Relaxed structures: Ge0.875Sn0.125/Si0.53125Ge0.375Sn0.09375 on Ge0.9Sn0.1(001)

Each layer is strained to the substrate's lattice, and an alloy is one quasirandom cell.

Bulk Si0.53125Ge0.375Sn0.09375, strained in its (001) plane (12 Ge, 17 Si and 3 Sn atoms), relaxed in r2SCAN+rVV10:
32
Lattice="8.1162 0 0 0 8.1162 0 0 0 11.0254" pbc="T T T"
Si 4.013 4.027 0.63
Ge 4.039 0.043 0.653
Si 0.049 4.068 0.676
Si 0.025 8.114 0.703
Ge 6.089 3.94 1.911
Si 6.103 0.125 1.966
Si 2.034 4.048 2.005
Si 2.025 0.008 2.055
Si 2.11 6.062 3.306
Si 2.016 2.05 3.355
Si 6.11 2.033 3.376
Sn 6.002 6.091 3.354
Ge 4.052 2.106 4.676
Ge 0.017 2.061 4.791
Si 3.914 5.989 4.78
Sn 0.128 6.066 4.908
Ge 3.997 4.051 6.196
Sn 4.005 8.108 6.202
Ge 0.051 0.119 6.323
Si 0.042 3.943 6.31
Si 2.012 3.995 7.635
Ge 6.092 4.045 7.588
Ge 6.146 0.008 7.688
Si 1.965 0.055 7.74
Si 2.054 2.044 8.999
Ge 6.063 2.049 9.043
Ge 2.005 6.069 9.004
Ge 6.111 6.064 9.049
Si 4.005 2.061 10.326
Ge 0.059 2.045 10.371
Si 0.012 6.077 10.42
Si 4.049 6.064 10.367

A superlattice of the two layers (59 Ge, 27 Si and 10 Sn atoms), relaxed in r2SCAN:
96
Lattice="8.1162 0 0 0 8.1162 0 0 0 33.8991" pbc="T T T"
Ge 4.039 4.052 0.687
Ge 4.023 8.112 0.721
Ge 0.013 0.082 0.786
Ge 8.11 3.962 0.764
Ge 2.027 4.026 2.116
Ge 6.069 4.048 2.139
Ge 6.073 8.113 2.143
Ge 2.026 0.02 2.179
Ge 6.137 2.023 3.547
Ge 1.975 2.052 3.525
Ge 2.033 6.05 3.542
Ge 6.075 6.08 3.579
Ge 0.03 2.045 4.976
Ge 0.017 6.063 4.962
Ge 4.033 6.053 5.019
Sn 4.028 2.038 5.056
Ge 0.096 8.101 6.341
Ge 0.017 4.068 6.427
Ge 3.94 8.013 6.481
Ge 4.047 4.134 6.568
Sn 6.117 0.044 7.861
Ge 6.13 4.033 7.873
Ge 1.992 4.092 7.943
Ge 1.978 8.074 7.932
Ge 1.946 2.026 9.304
Ge 6.183 2.127 9.379
Ge 2.003 6.084 9.427
Sn 6.093 6.011 9.518
Ge 0.027 2.053 10.852
Sn 4.045 2.053 10.861
Ge 0.104 6.076 10.943
Ge 3.943 6.069 10.964
Ge 0.048 4.071 12.318
Ge 0.019 8.114 12.284
Ge 4.017 4.128 12.443
Ge 4.046 8.051 12.392
Ge 6.135 4.097 13.743
Ge 6.127 8.082 13.739
Ge 1.986 4.083 13.816
Ge 1.996 8.096 13.752
Ge 1.927 2.012 15.097
Ge 6.198 2.029 15.093
Ge 2.005 6.11 15.24
Ge 6.122 6.091 15.224
Sn 4.047 2.05 16.539
Ge 0.025 2.015 16.608
Ge 4.066 6.082 16.641
Ge 0.003 6.11 16.684
Si 0.017 0.029 18.045
Si 0.046 4.04 17.965
Si 4.028 4.109 18.031
Ge 4.06 8.088 18.079
Ge 6.117 3.956 19.272
Si 2.018 4.057 19.343
Si 2.014 0.007 19.414
Si 6.125 0.118 19.354
Si 6.113 2.042 20.738
Si 2.019 2.057 20.705
Si 2.078 6.062 20.667
Sn 6.036 6.09 20.744
Ge 4.052 2.111 22.036
Si 3.908 5.988 22.122
Ge 0.022 2.066 22.152
Sn 0.138 6.066 22.313
Ge 3.995 4.057 23.556
Sn 4.002 8.104 23.564
Ge 0.055 0.13 23.702
Si 0.047 3.935 23.687
Si 2.014 3.994 25.005
Ge 6.093 4.044 24.957
Ge 6.147 0.009 25.065
Si 1.967 0.058 25.118
Si 2.055 2.05 26.373
Ge 6.065 2.054 26.422
Ge 2.003 6.063 26.38
Ge 6.116 6.058 26.427
Si 4.002 2.065 27.693
Si 4.047 6.058 27.737
Ge 0.066 2.054 27.763
Si 0.016 6.067 27.811
Ge 4.034 0.044 29.03
Si 4.011 4.022 29.03
Si 0.055 4.069 29.126
Si 0.033 8.111 29.103
Si 6.094 0.125 30.331
Ge 6.062 3.931 30.339
Si 2.069 4.048 30.449
Si 2.039 0.005 30.452
Si 2.158 6.085 31.736
Sn 5.958 6.116 31.734
Si 2.032 2.024 31.782
Si 6.086 1.995 31.778
Ge 4.057 2.011 33.15
Ge 8.115 2.017 33.162
Sn 0.106 6.085 33.223
Si 3.939 6.094 33.269
